Relaxed surfaces of Pb3SnTe4 (P4/mmm)

Miller indices refer to the conventional cell with roughly a = 4.6 Å, c = 13.0 Å. A slab's termination, or an adsorbate's site, needn't be the most stable one. Unless it was free, the lattice is the bulk crystal's, which may come from another functional.

A (110) slab with C added as an adsorbate (CPb9Sn3Te12, net moment 0.7 μB), relaxed in RPBE with the first 16 atoms held:
25
Lattice="6.6152 0 0 0 13.2309 0 0 0 21.0352" pbc="T T F"
Te 0 0 5.987
Te 3.308 3.356 5.987
Te 3.308 9.874 5.987
Pb 3.308 0 6.12
Pb 0 3.321 6.118
Te 0 6.615 6.082
Pb 0 9.91 6.118
Sn 3.308 6.615 6.193
Pb 0 0 9.268
Te 3.308 0 9.268
Te 0 3.346 9.268
Pb 3.308 3.31 9.268
Sn 0 6.615 9.268
Te 3.308 6.615 9.268
Te 0 9.885 9.268
Pb 3.308 9.92 9.268
C 0.3 6.992 11.656
Sn 2.538 6.734 12.218
Pb 6.526 2.797 12.431
Pb 6.535 9.378 12.367
Pb 3.048 13.154 12.453
Te 3.071 3.09 12.584
Te 3.29 9.645 12.559
Te 6.516 12.897 12.577
Te 5.664 5.933 12.933

A (110) slab with C added as an adsorbate (CPb9Sn3Te12), relaxed in RPBE with the first 16 atoms held:
25
Lattice="6.6152 0 0 0 13.2309 0 0 0 21.0352" pbc="T T F"
Te 0 0 5.987
Te 3.308 3.356 5.987
Te 3.308 9.874 5.987
Pb 3.308 0 6.12
Pb 0 3.321 6.118
Te 0 6.615 6.082
Pb 0 9.91 6.118
Sn 3.308 6.615 6.193
Pb 0 0 9.268
Te 3.308 0 9.268
Te 0 3.346 9.268
Pb 3.308 3.31 9.268
Sn 0 6.615 9.268
Te 3.308 6.615 9.268
Te 0 9.885 9.268
Pb 3.308 9.92 9.268
Pb 6.452 3.434 12.491
Sn 4.33 7.048 12.479
Pb 6.605 10.021 12.455
Pb 3.178 13.088 12.458
Te 6.6 13.149 12.628
Te 3.216 9.981 12.68
Te 3.3 3.637 12.754
Te 0.8 6.374 12.782
C 2.811 5.703 13.057

A (110) slab with C added as an adsorbate (CPb9Sn3Te12), relaxed in RPBE with the first 16 atoms held:
25
Lattice="6.6152 0 0 0 13.2309 0 0 0 21.0352" pbc="T T F"
Te 0 0 5.987
Te 3.308 3.356 5.987
Te 3.308 9.874 5.987
Pb 3.308 0 6.12
Pb 0 3.321 6.118
Te 0 6.615 6.082
Pb 0 9.91 6.118
Sn 3.308 6.615 6.193
Pb 0 0 9.268
Te 3.308 0 9.268
Te 0 3.346 9.268
Pb 3.308 3.31 9.268
Sn 0 6.615 9.268
Te 3.308 6.615 9.268
Te 0 9.885 9.268
Pb 3.308 9.92 9.268
C 2.992 10.356 11.961
Pb 0.118 3.209 12.44
Sn 3.229 6.173 12.369
Pb 0.625 9.993 12.371
Pb 3.306 12.746 12.395
Te 0.32 6.506 12.529
Te 3.375 3.167 12.612
Te 6.517 13.117 12.581
Te 4.069 9.18 13.262
